Relaxed structures from a DFT study of these cases:
- a 2-atom Ru cluster on bare β-Mo2N(001)
- a single Ru adatom on bare β-Mo2N(001)
- a 3-atom Ru cluster on bare β-Mo2N(001)
- a 4-atom Ru cluster on bare β-Mo2N(001)
- a 5-atom Ru cluster on bare β-Mo2N(001)
- a 6-atom Ru cluster on bare β-Mo2N(001)

They can include metastable forms and reference structures, such as a clean host or a free molecule. Learned potentials proposed many of the starting structures, and made any amorphous part.

A slab (Mo64N32Ru5), relaxed in RPBE with the first 48 atoms held:
101
Lattice="12.0144 0 0 0 12.0144 0 0 0 24.9" pbc="T T F"
Mo 3.004 0 2
Mo 9.011 0 2
Mo 0 3.004 2
Mo 6.007 3.004 2
Mo 3.004 6.007 2
Mo 9.011 6.007 2
Mo 0 9.011 2
Mo 6.007 9.011 2
N 4.505 1.502 2.11
N 10.513 1.502 2.11
N 1.502 4.505 2.11
N 7.509 4.505 2.11
N 4.505 7.509 2.11
N 10.513 7.509 2.11
N 1.502 10.513 2.11
N 7.509 10.513 2.11
Mo 0 0 2.221
Mo 6.007 0 2.221
Mo 3.004 3.004 2.221
Mo 9.011 3.004 2.221
Mo 0 6.007 2.221
Mo 6.007 6.007 2.221
Mo 3.004 9.011 2.221
Mo 9.011 9.011 2.221
Mo 1.502 1.502 3.975
Mo 7.509 1.502 3.975
Mo 4.505 4.505 3.975
Mo 10.513 4.505 3.975
Mo 1.502 7.509 3.975
Mo 7.509 7.509 3.975
Mo 4.505 10.513 3.975
Mo 10.513 10.513 3.975
N 3.004 0 4.085
N 9.011 0 4.085
N 0 3.004 4.085
N 6.007 3.004 4.085
N 3.004 6.007 4.085
N 9.011 6.007 4.085
N 0 9.011 4.085
N 6.007 9.011 4.085
Mo 4.505 1.502 4.196
Mo 10.513 1.502 4.196
Mo 1.502 4.505 4.196
Mo 7.509 4.505 4.196
Mo 4.505 7.509 4.196
Mo 10.513 7.509 4.196
Mo 1.502 10.513 4.196
Mo 7.509 10.513 4.196
Mo 2.971 3.069 6.016
N 7.524 1.492 6.13
N 10.504 4.503 6.116
N 1.49 7.528 6.087
N 7.512 7.504 6.097
N 4.52 10.499 6.126
N 10.518 10.524 6.096
Mo 0.012 0.006 6.239
N 1.528 1.498 6.152
N 4.501 4.514 6.157
Mo 11.99 6.036 6.177
Mo 9.015 9.009 6.191
Mo 6.045 11.981 6.193
Mo 6.114 3.049 6.269
Mo 9.021 2.993 6.271
Mo 11.975 2.98 6.274
Mo 5.995 6.004 6.253
Mo 3.051 6.094 6.331
Mo 9.05 6.058 6.304
Mo 2.998 9.018 6.257
Mo 6.056 9.026 6.323
Mo 11.964 8.99 6.315
Mo 2.952 11.917 6.267
Mo 8.98 11.962 6.319
N 3.173 2.874 8.01
Mo 1.616 7.489 8.142
Mo 7.561 7.509 8.102
Mo 10.513 7.515 8.053
Mo 7.539 10.487 8.05
Mo 10.503 10.49 8.098
Mo 1.589 10.608 8.145
Mo 1.394 1.368 8.241
Mo 7.464 1.562 8.178
Mo 10.598 1.563 8.155
Mo 7.482 4.434 8.161
Mo 10.517 4.42 8.158
Mo 4.534 7.526 8.164
Mo 4.458 10.559 8.168
Mo 1.212 4.436 8.336
Mo 4.762 4.48 8.273
N 11.942 6.089 8.352
N 6.125 11.903 8.39
Mo 4.536 1.391 8.46
N 9.014 2.982 8.489
N 6.132 6.091 8.47
N 3.017 9.027 8.453
N 9.034 9 8.472
N 11.923 11.919 8.467
Ru 3.002 5.773 9.466
Ru 3.026 0.232 9.905
Ru 5.767 2.924 9.891
Ru 0.205 2.986 9.941
Ru 2.884 3.04 9.913

A slab (Mo64N32Ru5, net moment 2 μB), relaxed in r2SCAN+rVV10 with the first 48 atoms held:
101
Lattice="12.0144 0 0 0 12.0144 0 0 0 24.9" pbc="T T F"
Mo 3.004 0 2
Mo 9.011 0 2
Mo 0 3.004 2
Mo 6.007 3.004 2
Mo 3.004 6.007 2
Mo 9.011 6.007 2
Mo 0 9.011 2
Mo 6.007 9.011 2
N 4.505 1.502 2.11
N 10.513 1.502 2.11
N 1.502 4.505 2.11
N 7.509 4.505 2.11
N 4.505 7.509 2.11
N 10.513 7.509 2.11
N 1.502 10.513 2.11
N 7.509 10.513 2.11
Mo 0 0 2.221
Mo 6.007 0 2.221
Mo 3.004 3.004 2.221
Mo 9.011 3.004 2.221
Mo 0 6.007 2.221
Mo 6.007 6.007 2.221
Mo 3.004 9.011 2.221
Mo 9.011 9.011 2.221
Mo 1.502 1.502 3.975
Mo 7.509 1.502 3.975
Mo 4.505 4.505 3.975
Mo 10.513 4.505 3.975
Mo 1.502 7.509 3.975
Mo 7.509 7.509 3.975
Mo 4.505 10.513 3.975
Mo 10.513 10.513 3.975
N 3.004 0 4.085
N 9.011 0 4.085
N 0 3.004 4.085
N 6.007 3.004 4.085
N 3.004 6.007 4.085
N 9.011 6.007 4.085
N 0 9.011 4.085
N 6.007 9.011 4.085
Mo 4.505 1.502 4.196
Mo 10.513 1.502 4.196
Mo 1.502 4.505 4.196
Mo 7.509 4.505 4.196
Mo 4.505 7.509 4.196
Mo 10.513 7.509 4.196
Mo 1.502 10.513 4.196
Mo 7.509 10.513 4.196
Mo 3.043 2.962 5.893
Mo 11.973 6.047 5.892
N 1.505 1.502 6.091
N 7.514 1.495 6.066
N 4.502 4.5 6.092
N 10.514 4.508 6.091
N 1.497 7.506 6.092
N 7.502 7.513 6.066
Mo 8.99 9.031 6.147
N 4.51 10.505 6.066
N 10.506 10.517 6.066
Mo 6.027 11.994 6.148
Mo 0.001 0.008 6.193
Mo 9.019 3.004 6.193
Mo 5.999 6.008 6.191
Mo 3.005 9.002 6.19
Mo 11.911 2.9 6.254
Mo 6.013 2.993 6.296
Mo 9.002 6.015 6.295
Mo 3.108 6.112 6.254
Mo 6.038 9.041 6.297
Mo 12.004 9.017 6.296
Mo 3.012 12.005 6.296
Mo 8.982 11.986 6.298
N 3.073 2.932 7.921
N 11.943 6.076 7.921
Mo 4.506 1.503 7.969
Mo 7.484 1.5 8.05
Mo 1.505 4.509 8.042
Mo 7.508 4.505 7.981
Mo 7.535 7.509 8.05
Mo 10.514 7.509 7.968
Mo 1.502 10.511 7.981
Mo 4.506 10.538 8.05
Mo 7.509 10.513 7.983
Mo 10.511 10.487 8.05
Mo 1.382 1.499 8.139
Mo 10.582 1.571 8.082
Mo 10.51 4.386 8.139
Mo 4.505 4.623 8.14
Mo 4.434 7.437 8.083
Mo 1.62 7.509 8.14
N 8.935 2.973 8.377
N 6.081 6.037 8.375
N 8.98 9.041 8.357
N 3.034 9.085 8.375
N 11.984 11.939 8.377
N 6.037 11.984 8.357
Ru 0.199 3.202 9.77
Ru 2.806 5.809 9.777
Ru 2.761 3.25 9.916
Ru 0.247 5.764 9.916
Ru 1.498 4.502 11.538

A slab (Mo64N32Ru5, net moment 1.3 μB), relaxed in RPBE with the first 48 atoms held:
101
Lattice="12.0144 0 0 0 12.0144 0 0 0 24.9" pbc="T T F"
Mo 3.004 0 2
Mo 9.011 0 2
Mo 0 3.004 2
Mo 6.007 3.004 2
Mo 3.004 6.007 2
Mo 9.011 6.007 2
Mo 0 9.011 2
Mo 6.007 9.011 2
N 4.505 1.502 2.11
N 10.513 1.502 2.11
N 1.502 4.505 2.11
N 7.509 4.505 2.11
N 4.505 7.509 2.11
N 10.513 7.509 2.11
N 1.502 10.513 2.11
N 7.509 10.513 2.11
Mo 0 0 2.221
Mo 6.007 0 2.221
Mo 3.004 3.004 2.221
Mo 9.011 3.004 2.221
Mo 0 6.007 2.221
Mo 6.007 6.007 2.221
Mo 3.004 9.011 2.221
Mo 9.011 9.011 2.221
Mo 1.502 1.502 3.975
Mo 7.509 1.502 3.975
Mo 4.505 4.505 3.975
Mo 10.513 4.505 3.975
Mo 1.502 7.509 3.975
Mo 7.509 7.509 3.975
Mo 4.505 10.513 3.975
Mo 10.513 10.513 3.975
N 3.004 0 4.085
N 9.011 0 4.085
N 0 3.004 4.085
N 6.007 3.004 4.085
N 3.004 6.007 4.085
N 9.011 6.007 4.085
N 0 9.011 4.085
N 6.007 9.011 4.085
Mo 4.505 1.502 4.196
Mo 10.513 1.502 4.196
Mo 1.502 4.505 4.196
Mo 7.509 4.505 4.196
Mo 4.505 7.509 4.196
Mo 10.513 7.509 4.196
Mo 1.502 10.513 4.196
Mo 7.509 10.513 4.196
Mo 3.035 2.972 5.981
Mo 11.983 6.039 5.981
N 1.504 1.499 6.132
N 7.515 1.498 6.119
N 4.508 4.503 6.132
N 10.51 4.508 6.132
N 1.499 7.512 6.132
N 7.503 7.513 6.119
N 4.509 10.507 6.119
N 10.509 10.519 6.119
Mo 8.993 9.028 6.222
Mo 6.025 11.997 6.223
Mo 0.003 0.011 6.267
Mo 11.931 2.92 6.294
Mo 6.017 2.998 6.349
Mo 9.022 3.007 6.267
Mo 5.996 6.004 6.267
Mo 9.001 6.013 6.348
Mo 3.087 6.091 6.294
Mo 3 8.999 6.267
Mo 6.031 9.035 6.345
Mo 12.009 9.021 6.349
Mo 3.01 12.005 6.349
Mo 8.987 11.991 6.345
N 3.074 2.933 8.029
N 11.944 6.077 8.029
Mo 4.506 1.501 8.067
Mo 7.487 1.492 8.125
Mo 7.509 4.505 8.082
Mo 7.531 7.519 8.125
Mo 10.512 7.51 8.067
Mo 1.502 10.513 8.082
Mo 4.515 10.534 8.125
Mo 7.509 10.513 8.074
Mo 10.503 10.491 8.125
Mo 1.385 1.509 8.21
Mo 10.578 1.567 8.176
Mo 10.52 4.389 8.21
Mo 1.502 4.505 8.166
Mo 4.498 4.622 8.21
Mo 4.44 7.443 8.176
Mo 1.618 7.502 8.21
N 8.936 2.974 8.484
N 6.082 6.037 8.484
N 8.98 9.041 8.478
N 3.033 9.085 8.484
N 11.985 11.94 8.484
N 6.038 11.984 8.478
Ru 0.177 3.181 9.922
Ru 2.827 5.83 9.922
Ru 2.756 3.252 10.057
Ru 0.248 5.76 10.057
Ru 1.502 4.506 11.723

A slab (Mo64N32Ru6), relaxed in PBEsol with the first 48 atoms held:
102
Lattice="12.0144 0 0 0 12.0144 0 0 0 24.9" pbc="T T F"
Mo 3.004 0 2
Mo 9.011 0 2
Mo 0 3.004 2
Mo 6.007 3.004 2
Mo 3.004 6.007 2
Mo 9.011 6.007 2
Mo 0 9.011 2
Mo 6.007 9.011 2
N 4.505 1.502 2.11
N 10.513 1.502 2.11
N 1.502 4.505 2.11
N 7.509 4.505 2.11
N 4.505 7.509 2.11
N 10.513 7.509 2.11
N 1.502 10.513 2.11
N 7.509 10.513 2.11
Mo 0 0 2.221
Mo 6.007 0 2.221
Mo 3.004 3.004 2.221
Mo 9.011 3.004 2.221
Mo 0 6.007 2.221
Mo 6.007 6.007 2.221
Mo 3.004 9.011 2.221
Mo 9.011 9.011 2.221
Mo 1.502 1.502 3.975
Mo 7.509 1.502 3.975
Mo 4.505 4.505 3.975
Mo 10.513 4.505 3.975
Mo 1.502 7.509 3.975
Mo 7.509 7.509 3.975
Mo 4.505 10.513 3.975
Mo 10.513 10.513 3.975
N 3.004 0 4.085
N 9.011 0 4.085
N 0 3.004 4.085
N 6.007 3.004 4.085
N 3.004 6.007 4.085
N 9.011 6.007 4.085
N 0 9.011 4.085
N 6.007 9.011 4.085
Mo 4.505 1.502 4.196
Mo 10.513 1.502 4.196
Mo 1.502 4.505 4.196
Mo 7.509 4.505 4.196
Mo 4.505 7.509 4.196
Mo 10.513 7.509 4.196
Mo 1.502 10.513 4.196
Mo 7.509 10.513 4.196
Mo 0.015 0.013 5.948
N 10.495 4.513 6.043
N 7.498 7.497 6.048
Mo 9.009 8.99 6.008
N 10.508 10.51 6.037
N 1.49 1.518 6.063
N 7.492 1.516 6.074
N 4.502 4.503 6.054
Mo 0.032 6 6.143
N 1.514 7.497 6.064
Mo 3.054 8.954 6.124
N 4.51 10.515 6.064
Mo 5.996 0.023 6.158
Mo 8.987 0.009 6.21
Mo 3.06 0.065 6.22
Mo 2.986 3.006 6.164
Mo 8.954 3.028 6.154
Mo 0.03 3.075 6.241
Mo 6.021 6.011 6.167
Mo 8.962 5.965 6.25
Mo 11.975 8.947 6.193
Mo 5.963 8.961 6.247
Mo 6.021 3.033 6.26
Mo 3.009 5.999 6.261
N 0.016 0.134 7.969
Mo 10.448 1.479 7.994
Mo 1.483 4.507 7.97
Mo 4.508 4.508 8.02
Mo 7.49 4.505 7.97
Mo 10.507 4.514 8.011
Mo 7.438 7.447 8.044
Mo 4.509 7.506 7.964
Mo 10.543 7.569 8.024
N 8.897 8.91 8.03
Mo 4.454 1.442 8.051
Mo 7.61 1.416 8.083
Mo 1.645 1.562 8.091
Mo 1.388 7.595 8.08
Mo 1.53 10.46 8.095
Mo 10.552 10.548 8.071
Mo 4.414 10.596 8.079
Mo 7.596 10.582 8.05
N 5.994 0.02 8.289
N 3.044 3.086 8.334
N 8.972 3.079 8.301
N 0.008 5.963 8.292
N 3.064 8.931 8.252
N 5.969 5.965 8.364
Ru 11.872 9.194 9.713
Ru 2.707 11.918 9.651
Ru 9.325 11.86 9.752
Ru 9.362 9.3 9.947
Ru 0.03 11.721 9.912
Ru 10.639 10.606 11.512

A slab (Mo64N32Ru6), relaxed in PBEsol with the first 48 atoms held:
102
Lattice="12.0144 0 0 0 12.0144 0 0 0 24.9" pbc="T T F"
Mo 3.004 0 2
Mo 9.011 0 2
Mo 0 3.004 2
Mo 6.007 3.004 2
Mo 3.004 6.007 2
Mo 9.011 6.007 2
Mo 0 9.011 2
Mo 6.007 9.011 2
N 4.505 1.502 2.11
N 10.513 1.502 2.11
N 1.502 4.505 2.11
N 7.509 4.505 2.11
N 4.505 7.509 2.11
N 10.513 7.509 2.11
N 1.502 10.513 2.11
N 7.509 10.513 2.11
Mo 0 0 2.221
Mo 6.007 0 2.221
Mo 3.004 3.004 2.221
Mo 9.011 3.004 2.221
Mo 0 6.007 2.221
Mo 6.007 6.007 2.221
Mo 3.004 9.011 2.221
Mo 9.011 9.011 2.221
Mo 1.502 1.502 3.975
Mo 7.509 1.502 3.975
Mo 4.505 4.505 3.975
Mo 10.513 4.505 3.975
Mo 1.502 7.509 3.975
Mo 7.509 7.509 3.975
Mo 4.505 10.513 3.975
Mo 10.513 10.513 3.975
N 3.004 0 4.085
N 9.011 0 4.085
N 0 3.004 4.085
N 6.007 3.004 4.085
N 3.004 6.007 4.085
N 9.011 6.007 4.085
N 0 9.011 4.085
N 6.007 9.011 4.085
Mo 4.505 1.502 4.196
Mo 10.513 1.502 4.196
Mo 1.502 4.505 4.196
Mo 7.509 4.505 4.196
Mo 4.505 7.509 4.196
Mo 10.513 7.509 4.196
Mo 1.502 10.513 4.196
Mo 7.509 10.513 4.196
N 7.508 1.498 6.036
N 4.516 4.489 6.038
N 10.516 4.507 6.036
N 7.525 7.499 6.038
Mo 3.033 8.982 5.953
Mo 11.962 0.052 6.131
N 1.484 1.517 6.06
Mo 9.004 3.011 6.108
Mo 6.061 5.953 6.073
N 1.499 7.511 6.075
N 4.502 10.515 6.076
N 10.498 10.53 6.06
Mo 3.05 0.101 6.193
Mo 9.038 0.054 6.242
Mo 3.002 3.009 6.154
Mo 6.05 3.024 6.235
Mo 11.96 2.977 6.242
Mo 2.95 5.941 6.237
Mo 0.004 6.01 6.151
Mo 8.99 5.964 6.235
Mo 9.006 9.012 6.154
Mo 11.914 8.966 6.193
Mo 6.072 9.065 6.237
Mo 6.004 12.011 6.15
Mo 10.48 1.535 7.944
Mo 7.519 4.495 7.933
N 2.882 9.127 7.926
Mo 4.414 1.487 8.041
Mo 7.509 1.545 8.002
Mo 1.508 4.521 8.048
Mo 4.417 4.533 8.044
Mo 10.469 4.506 8.002
Mo 4.66 7.356 8.046
Mo 7.482 7.597 8.044
Mo 10.529 7.602 8.041
Mo 7.494 10.506 8.047
Mo 1.548 1.438 8.064
Mo 1.268 7.465 8.128
Mo 10.575 10.466 8.064
Mo 4.554 10.746 8.129
N 6.104 5.91 8.19
Mo 1.44 10.566 8.155
N 6.078 0.136 8.305
N 11.89 0.124 8.277
N 2.979 3.009 8.293
N 8.995 3.02 8.319
N 11.878 5.937 8.306
N 9.006 9.035 8.293
Ru 2.895 6.201 9.476
Ru 5.816 9.119 9.478
Ru 0.303 9.08 9.648
Ru 2.936 11.712 9.641
Ru 3.199 8.819 9.789
Ru 4.822 7.192 10.595

A slab (Mo64N32Ru6), relaxed in PBEsol with the first 48 atoms held:
102
Lattice="12.0144 0 0 0 12.0144 0 0 0 24.9" pbc="T T F"
Mo 3.004 0 2
Mo 9.011 0 2
Mo 0 3.004 2
Mo 6.007 3.004 2
Mo 3.004 6.007 2
Mo 9.011 6.007 2
Mo 0 9.011 2
Mo 6.007 9.011 2
N 4.505 1.502 2.11
N 10.513 1.502 2.11
N 1.502 4.505 2.11
N 7.509 4.505 2.11
N 4.505 7.509 2.11
N 10.513 7.509 2.11
N 1.502 10.513 2.11
N 7.509 10.513 2.11
Mo 0 0 2.221
Mo 6.007 0 2.221
Mo 3.004 3.004 2.221
Mo 9.011 3.004 2.221
Mo 0 6.007 2.221
Mo 6.007 6.007 2.221
Mo 3.004 9.011 2.221
Mo 9.011 9.011 2.221
Mo 1.502 1.502 3.975
Mo 7.509 1.502 3.975
Mo 4.505 4.505 3.975
Mo 10.513 4.505 3.975
Mo 1.502 7.509 3.975
Mo 7.509 7.509 3.975
Mo 4.505 10.513 3.975
Mo 10.513 10.513 3.975
N 3.004 0 4.085
N 9.011 0 4.085
N 0 3.004 4.085
N 6.007 3.004 4.085
N 3.004 6.007 4.085
N 9.011 6.007 4.085
N 0 9.011 4.085
N 6.007 9.011 4.085
Mo 4.505 1.502 4.196
Mo 10.513 1.502 4.196
Mo 1.502 4.505 4.196
Mo 7.509 4.505 4.196
Mo 4.505 7.509 4.196
Mo 10.513 7.509 4.196
Mo 1.502 10.513 4.196
Mo 7.509 10.513 4.196
N 1.53 1.485 6.018
N 4.49 4.532 6.042
N 1.491 7.502 6.038
N 7.482 7.525 6.041
N 4.513 10.523 6.038
N 10.528 10.485 6.018
N 7.526 1.498 6.099
Mo 3.006 3.026 6.115
Mo 9.061 2.954 6.127
N 10.517 4.488 6.1
Mo 5.948 6.066 6.115
Mo 2.997 9.018 6.115
Mo 8.988 9.008 6.114
Mo 0.068 11.947 6.077
Mo 6.043 0.015 6.166
Mo 5.936 2.999 6.197
Mo 2.987 6.038 6.243
Mo 11.999 5.97 6.167
Mo 9.015 6.078 6.195
Mo 0.044 9.02 6.226
Mo 5.977 9.027 6.243
Mo 2.995 11.97 6.226
Mo 0.08 3.045 6.266
Mo 8.968 11.935 6.264
Mo 4.478 7.536 7.93
Mo 1.525 10.49 7.927
Mo 10.695 1.317 8.024
Mo 4.457 1.512 8.005
Mo 1.512 1.565 8.014
Mo 1.54 4.525 8.031
Mo 1.52 7.54 8.004
Mo 10.502 7.558 8.005
Mo 4.476 10.494 8.004
Mo 7.49 10.474 8.03
Mo 10.451 10.503 8.014
N 8.867 3.151 8.127
Mo 4.559 4.484 8.054
Mo 7.424 4.594 8.057
Mo 7.53 7.455 8.054
Mo 7.201 1.521 8.169
N 2.995 3.021 8.242
Mo 10.488 4.817 8.17
N 8.994 9.02 8.242
N 0.115 11.901 8.211
N 0.082 6.132 8.313
N 5.888 6.126 8.269
N 2.998 9.017 8.322
N 5.884 11.932 8.313
Ru 8.934 0.219 9.295
Ru 11.796 3.084 9.287
Ru 5.955 3.026 9.62
Ru 8.987 6.065 9.627
Ru 9.405 2.611 9.909
Ru 7.829 4.185 10.545

A slab (Mo64N32Ru6), relaxed in PBEsol with the first 48 atoms held:
102
Lattice="12.0144 0 0 0 12.0144 0 0 0 24.9" pbc="T T F"
Mo 3.004 0 2
Mo 9.011 0 2
Mo 0 3.004 2
Mo 6.007 3.004 2
Mo 3.004 6.007 2
Mo 9.011 6.007 2
Mo 0 9.011 2
Mo 6.007 9.011 2
N 4.505 1.502 2.11
N 10.513 1.502 2.11
N 1.502 4.505 2.11
N 7.509 4.505 2.11
N 4.505 7.509 2.11
N 10.513 7.509 2.11
N 1.502 10.513 2.11
N 7.509 10.513 2.11
Mo 0 0 2.221
Mo 6.007 0 2.221
Mo 3.004 3.004 2.221
Mo 9.011 3.004 2.221
Mo 0 6.007 2.221
Mo 6.007 6.007 2.221
Mo 3.004 9.011 2.221
Mo 9.011 9.011 2.221
Mo 1.502 1.502 3.975
Mo 7.509 1.502 3.975
Mo 4.505 4.505 3.975
Mo 10.513 4.505 3.975
Mo 1.502 7.509 3.975
Mo 7.509 7.509 3.975
Mo 4.505 10.513 3.975
Mo 10.513 10.513 3.975
N 3.004 0 4.085
N 9.011 0 4.085
N 0 3.004 4.085
N 6.007 3.004 4.085
N 3.004 6.007 4.085
N 9.011 6.007 4.085
N 0 9.011 4.085
N 6.007 9.011 4.085
Mo 4.505 1.502 4.196
Mo 10.513 1.502 4.196
Mo 1.502 4.505 4.196
Mo 7.509 4.505 4.196
Mo 4.505 7.509 4.196
Mo 10.513 7.509 4.196
Mo 1.502 10.513 4.196
Mo 7.509 10.513 4.196
Mo 2.97 3.037 5.907
Mo 6.043 11.978 5.928
N 1.493 7.514 6.044
N 7.518 7.505 6.046
N 1.522 1.491 6.095
N 7.52 1.504 6.076
N 4.508 4.524 6.062
N 10.509 4.509 6.069
Mo 11.958 6.037 6.124
Mo 9.021 8.994 6.124
N 4.521 10.501 6.051
N 10.516 10.504 6.051
Mo 9.008 3.023 6.184
Mo 12.006 2.993 6.219
Mo 6.108 3.099 6.207
Mo 6.004 6.002 6.176
Mo 3.068 6.076 6.229
Mo 3.007 9.012 6.159
Mo 2.919 11.906 6.236
Mo 8.986 11.985 6.25
Mo 12.013 11.992 6.157
Mo 9.031 6.037 6.262
Mo 6.019 8.997 6.26
Mo 11.976 8.968 6.254
Mo 4.594 1.588 7.946
N 3.038 3.133 7.914
Mo 7.513 10.515 7.946
N 6.085 11.95 7.946
Mo 1.456 4.501 8.012
Mo 1.524 7.462 8.01
Mo 4.511 7.498 7.963
Mo 7.527 7.533 8.013
Mo 10.514 7.515 7.957
Mo 10.454 10.498 8.018
Mo 1.264 1.379 8.14
Mo 7.487 1.623 8.108
Mo 10.526 1.573 8.061
Mo 7.449 4.446 8.064
Mo 10.637 4.442 8.071
Mo 4.65 4.514 8.093
Mo 1.559 10.536 8.079
Mo 4.406 10.468 8.067
N 9.035 3.049 8.339
N 6.059 6.096 8.338
N 11.979 6.076 8.29
N 2.989 8.927 8.322
N 9.019 8.982 8.328
N 11.895 11.906 8.318
Ru 3.112 0.184 9.502
Ru 0.299 3.007 9.662
Ru 2.943 2.721 9.825
Ru 5.655 2.794 9.771
Ru 5.627 0.222 9.873
Ru 4.25 1.461 11.405

A slab (Mo64N32Ru6, net moment 1.9 μB), relaxed in r2SCAN+rVV10 with the first 48 atoms held:
102
Lattice="12.0144 0 0 0 12.0144 0 0 0 24.9" pbc="T T F"
Mo 3.004 0 2
Mo 9.011 0 2
Mo 0 3.004 2
Mo 6.007 3.004 2
Mo 3.004 6.007 2
Mo 9.011 6.007 2
Mo 0 9.011 2
Mo 6.007 9.011 2
N 4.505 1.502 2.11
N 10.513 1.502 2.11
N 1.502 4.505 2.11
N 7.509 4.505 2.11
N 4.505 7.509 2.11
N 10.513 7.509 2.11
N 1.502 10.513 2.11
N 7.509 10.513 2.11
Mo 0 0 2.221
Mo 6.007 0 2.221
Mo 3.004 3.004 2.221
Mo 9.011 3.004 2.221
Mo 0 6.007 2.221
Mo 6.007 6.007 2.221
Mo 3.004 9.011 2.221
Mo 9.011 9.011 2.221
Mo 1.502 1.502 3.975
Mo 7.509 1.502 3.975
Mo 4.505 4.505 3.975
Mo 10.513 4.505 3.975
Mo 1.502 7.509 3.975
Mo 7.509 7.509 3.975
Mo 4.505 10.513 3.975
Mo 10.513 10.513 3.975
N 3.004 0 4.085
N 9.011 0 4.085
N 0 3.004 4.085
N 6.007 3.004 4.085
N 3.004 6.007 4.085
N 9.011 6.007 4.085
N 0 9.011 4.085
N 6.007 9.011 4.085
Mo 4.505 1.502 4.196
Mo 10.513 1.502 4.196
Mo 1.502 4.505 4.196
Mo 7.509 4.505 4.196
Mo 4.505 7.509 4.196
Mo 10.513 7.509 4.196
Mo 1.502 10.513 4.196
Mo 7.509 10.513 4.196
Mo 3.04 8.973 5.924
N 7.505 1.497 6.049
N 10.517 4.511 6.047
Mo 11.966 0.048 6.133
N 1.491 1.514 6.08
Mo 9.003 3.013 6.121
N 4.515 4.495 6.052
Mo 6.053 5.963 6.058
N 1.508 7.514 6.093
N 7.516 7.499 6.055
N 4.495 10.507 6.094
N 10.5 10.521 6.079
Mo 5.996 -0.001 6.153
Mo 3.062 0.106 6.233
Mo 3.016 3.008 6.175
Mo 0.006 6.018 6.159
Mo 9.004 9 6.177
Mo 11.906 8.951 6.228
Mo 9.041 0.057 6.269
Mo 6.054 3.03 6.265
Mo 11.959 2.975 6.27
Mo 2.949 5.934 6.27
Mo 8.985 5.961 6.265
Mo 6.074 9.066 6.268
N 2.896 9.108 7.93
Mo 7.504 1.546 8.026
Mo 10.483 1.533 7.961
Mo 7.509 4.506 7.953
Mo 10.462 4.503 8.025
Mo 1.54 1.425 8.093
Mo 4.418 1.46 8.058
Mo 1.502 4.511 8.065
Mo 4.384 4.53 8.077
Mo 4.65 7.397 8.105
Mo 7.488 7.629 8.081
Mo 10.552 7.596 8.062
Mo 7.509 10.513 8.058
Mo 10.587 10.471 8.09
N 6.086 5.926 8.181
Mo 1.282 7.475 8.154
Mo 1.464 10.554 8.198
Mo 4.549 10.734 8.153
N 6.089 0.12 8.334
N 11.892 0.118 8.303
N 2.978 2.989 8.336
N 11.884 5.924 8.335
N 9.025 9.036 8.341
N 8.988 3.019 8.36
Ru 2.895 6.176 9.537
Ru 5.872 9.123 9.581
Ru 0.318 9.076 9.728
Ru 2.945 11.703 9.733
Ru 3.193 8.83 9.834
Ru 4.798 7.167 10.672

A slab (Mo64N32Ru6), relaxed in RPBE with the first 48 atoms held:
102
Lattice="12.0144 0 0 0 12.0144 0 0 0 24.9" pbc="T T F"
Mo 3.004 0 2
Mo 9.011 0 2
Mo 0 3.004 2
Mo 6.007 3.004 2
Mo 3.004 6.007 2
Mo 9.011 6.007 2
Mo 0 9.011 2
Mo 6.007 9.011 2
N 4.505 1.502 2.11
N 10.513 1.502 2.11
N 1.502 4.505 2.11
N 7.509 4.505 2.11
N 4.505 7.509 2.11
N 10.513 7.509 2.11
N 1.502 10.513 2.11
N 7.509 10.513 2.11
Mo 0 0 2.221
Mo 6.007 0 2.221
Mo 3.004 3.004 2.221
Mo 9.011 3.004 2.221
Mo 0 6.007 2.221
Mo 6.007 6.007 2.221
Mo 3.004 9.011 2.221
Mo 9.011 9.011 2.221
Mo 1.502 1.502 3.975
Mo 7.509 1.502 3.975
Mo 4.505 4.505 3.975
Mo 10.513 4.505 3.975
Mo 1.502 7.509 3.975
Mo 7.509 7.509 3.975
Mo 4.505 10.513 3.975
Mo 10.513 10.513 3.975
N 3.004 0 4.085
N 9.011 0 4.085
N 0 3.004 4.085
N 6.007 3.004 4.085
N 3.004 6.007 4.085
N 9.011 6.007 4.085
N 0 9.011 4.085
N 6.007 9.011 4.085
Mo 4.505 1.502 4.196
Mo 10.513 1.502 4.196
Mo 1.502 4.505 4.196
Mo 7.509 4.505 4.196
Mo 4.505 7.509 4.196
Mo 10.513 7.509 4.196
Mo 1.502 10.513 4.196
Mo 7.509 10.513 4.196
Mo 3.031 8.984 6.012
N 1.488 1.515 6.127
N 7.501 1.497 6.094
N 4.507 4.498 6.104
N 10.518 4.514 6.094
N 1.502 7.52 6.138
N 7.516 7.508 6.104
N 4.494 10.513 6.138
N 10.499 10.526 6.127
Mo 11.972 0.042 6.219
Mo 9.005 3.009 6.183
Mo 0.011 6.021 6.241
Mo 6.043 5.972 6.172
Mo 5.993 12.003 6.241
Mo 9.035 0.048 6.316
Mo 3.05 0.095 6.265
Mo 3.006 3.009 6.253
Mo 6.048 3.028 6.309
Mo 11.966 2.98 6.316
Mo 2.956 5.949 6.294
Mo 8.987 5.967 6.308
Mo 9.006 9.008 6.253
Mo 11.92 8.965 6.265
Mo 6.066 9.058 6.294
Mo 7.516 4.498 8.042
Mo 7.509 1.546 8.094
Mo 10.478 1.537 8.05
Mo 10.468 4.506 8.094
N 2.913 9.1 8.059
Mo 1.546 1.434 8.169
Mo 4.413 1.453 8.159
Mo 1.517 4.531 8.168
Mo 4.409 4.545 8.152
Mo 4.629 7.385 8.239
Mo 1.32 7.466 8.24
Mo 7.47 7.604 8.152
Mo 10.562 7.601 8.159
Mo 7.484 10.497 8.168
Mo 10.58 10.469 8.169
Mo 4.55 10.695 8.241
N 6.094 5.92 8.339
Mo 1.455 10.555 8.338
N 6.085 0.124 8.448
N 11.893 0.121 8.419
N 2.988 3 8.443
N 11.89 5.929 8.448
N 9.014 9.026 8.443
N 8.992 3.022 8.472
Ru 2.883 6.169 9.743
Ru 5.846 9.131 9.743
Ru 0.296 9.066 9.856
Ru 2.95 11.719 9.853
Ru 3.184 8.833 9.997
Ru 4.817 7.197 10.865
